Relaxed structures: Im-3m W(110) on P42/nmc HfO2(100)

8 cells of W(110) on 3 of HfO2(100), with [001] along [011]; the film is strained by −0.1% and −2.3% in the plane and +1.0% along its normal. The learned potential PET-MAD placed the film on the substrate, for up to three pairs of terminations. DFT then relaxed up to 6 Å on each side of the interface, with the rest of the substrate held and the rest of the film rigid, and the same atoms of each slab alone.

The interface (Hf33O66W48), relaxed in r2SCAN+rVV10:
147
Lattice="3.5642 5.1523 0 -7.1284 5.1523 0 0 0 44.8" pbc="T T F"
O -5.347 6.063 6.686
O -1.782 6.063 6.686
O 1.782 6.063 6.686
O -1.783 3.343 6.752
O 1.781 3.343 6.752
O -1.783 8.495 6.752
Hf -0.001 2.046 7.026
Hf -3.565 7.199 7.026
Hf -0.001 7.199 7.026
Hf -5.346 4.676 8.291
Hf -1.782 4.676 8.291
Hf 1.782 4.676 8.291
O 0.001 0.693 8.538
O -3.563 5.846 8.538
O 0.001 5.846 8.538
O -3.565 3.313 8.585
O -0.001 3.313 8.585
O -3.565 8.465 8.585
O -5.348 4.135 10.351
O -1.784 4.135 10.351
O 1.78 4.135 10.351
O -1.782 1.568 10.507
Hf 0.002 2.522 10.518
O -5.346 6.72 10.507
O -1.782 6.72 10.507
Hf -3.562 7.675 10.518
Hf 0.002 7.675 10.518
O 0 1.038 12.191
O -3.564 3.615 12.191
O 0 3.614 12.191
Hf -5.346 5.152 12.191
Hf -1.782 5.152 12.191
Hf 1.782 5.152 12.191
O -3.564 6.191 12.191
O 0 6.191 12.191
O -3.564 8.767 12.191
O -1.782 1.538 13.973
Hf -3.564 2.576 13.973
Hf 0 2.576 13.973
O -5.346 4.114 13.973
O -1.782 4.114 13.973
O 1.782 4.114 13.973
O -5.346 6.69 13.973
O -1.782 6.69 13.973
Hf -3.564 7.728 13.973
O 0 1.038 15.755
O -3.564 3.615 15.755
O 0 3.614 15.755
Hf -5.346 5.152 15.755
Hf -1.782 5.152 15.755
Hf 1.782 5.152 15.755
O -3.564 6.191 15.755
O 0 6.191 15.755
O -3.564 8.767 15.755
O -1.782 1.538 17.537
Hf -3.564 2.576 17.537
Hf 0 2.576 17.537
O -5.346 4.114 17.537
O -1.782 4.114 17.537
O 1.782 4.114 17.537
O -5.346 6.69 17.537
O -1.782 6.69 17.537
Hf -3.564 7.728 17.537
O 0 1.038 19.319
O -3.564 3.615 19.319
O 0 3.614 19.319
Hf -5.346 5.152 19.319
Hf -1.782 5.152 19.319
Hf 1.782 5.152 19.319
O -3.564 6.191 19.319
O 0 6.191 19.319
O -3.564 8.767 19.319
O -5.347 6.771 20.919
Hf -0.01 2.517 21.044
Hf 0.004 7.708 21.036
O -1.8 1.543 21.063
O -5.379 4.134 21.139
O -1.832 4.137 21.086
Hf -3.576 7.719 21.07
O 1.873 4.137 21.163
O -1.782 6.681 21.204
O 0.049 0.954 22.825
O -3.541 3.517 22.844
O -0.09 3.585 22.825
O -3.732 6.071 22.851
Hf -1.827 5.041 22.981
Hf 1.827 4.984 23.043
O 0.058 6.047 22.969
O -3.489 8.687 23.026
Hf -5.343 4.834 23.132
Hf -0.049 2.415 24.472
O -1.917 6.525 24.528
Hf 0.058 7.455 24.53
Hf -3.816 7.371 24.557
O 1.677 3.711 24.707
O -1.839 3.772 24.76
O -5.527 6.292 24.797
O 1.917 6.333 24.76
O -4.796 3.899 24.91
W -4.616 3.8 26.949
W -1.895 3.838 26.909
W -1.104 1.183 27.041
W 0.793 3.839 27.043
W -5.508 6.351 27.001
W -2.778 6.411 27.098
W -0.164 6.374 27.236
W -3.704 8.948 27.172
W -0.151 2.515 29.24
W -3.706 5.08 29.247
W -2.819 2.54 29.273
W -6.38 5.1 29.271
W -1.035 5.06 29.311
W 1.63 5.09 29.309
W -4.606 7.661 29.278
W -1.929 7.668 29.316
W -1.039 1.225 31.528
W -4.603 3.801 31.534
W -1.929 3.798 31.534
W 0.745 3.797 31.539
W -5.496 6.376 31.53
W -2.825 6.376 31.532
W -0.148 6.375 31.541
W -3.714 8.954 31.538
W -2.821 2.512 33.792
W -0.148 2.512 33.792
W -6.386 5.088 33.792
W -3.713 5.088 33.792
W -1.039 5.088 33.792
W 1.634 5.088 33.792
W -4.604 7.665 33.792
W -1.93 7.665 33.792
W -1.038 1.226 36.038
W -4.602 3.802 36.038
W -1.929 3.802 36.038
W 0.744 3.802 36.038
W -5.493 6.378 36.038
W -2.82 6.378 36.038
W -0.147 6.378 36.038
W -3.711 8.954 36.038
W -2.82 2.515 38.212
W -0.147 2.515 38.212
W -6.385 5.091 38.212
W -3.712 5.091 38.212
W -1.038 5.091 38.212
W 1.635 5.091 38.212
W -4.603 7.667 38.212
W -1.929 7.667 38.212

The strained slab of Im-3m W(110) alone (W48), relaxed in r2SCAN+rVV10:
48
Lattice="3.5642 5.1523 0 -7.1284 5.1523 0 0 0 25.6" pbc="T T F"
W -1.292 1.321 7.226
W -4.856 3.897 7.226
W -2.183 3.897 7.226
W 0.49 3.897 7.226
W -5.747 6.473 7.226
W -3.074 6.473 7.226
W -0.401 6.473 7.226
W -3.965 9.049 7.226
W -3.074 2.609 9.414
W -0.401 2.609 9.414
W -6.638 5.185 9.414
W -3.965 5.185 9.414
W -1.292 5.185 9.414
W 1.381 5.185 9.414
W -4.856 7.761 9.414
W -2.183 7.761 9.414
W -1.292 1.321 11.672
W -4.856 3.897 11.672
W -2.183 3.897 11.672
W 0.49 3.897 11.672
W -5.747 6.473 11.672
W -3.074 6.473 11.672
W -0.401 6.473 11.672
W -3.965 9.049 11.672
W -3.074 2.609 13.93
W -0.401 2.609 13.93
W -6.638 5.185 13.93
W -3.965 5.185 13.93
W -1.292 5.185 13.93
W 1.381 5.185 13.93
W -4.856 7.761 13.93
W -2.183 7.761 13.93
W -1.291 1.323 16.177
W -4.855 3.899 16.177
W -2.182 3.899 16.177
W 0.491 3.899 16.177
W -5.746 6.475 16.177
W -3.073 6.475 16.177
W -0.4 6.475 16.177
W -3.964 9.051 16.177
W -3.073 2.611 18.35
W -0.4 2.611 18.35
W -6.638 5.188 18.35
W -3.964 5.188 18.35
W -1.291 5.188 18.35
W 1.382 5.188 18.35
W -4.855 7.764 18.35
W -2.182 7.764 18.35
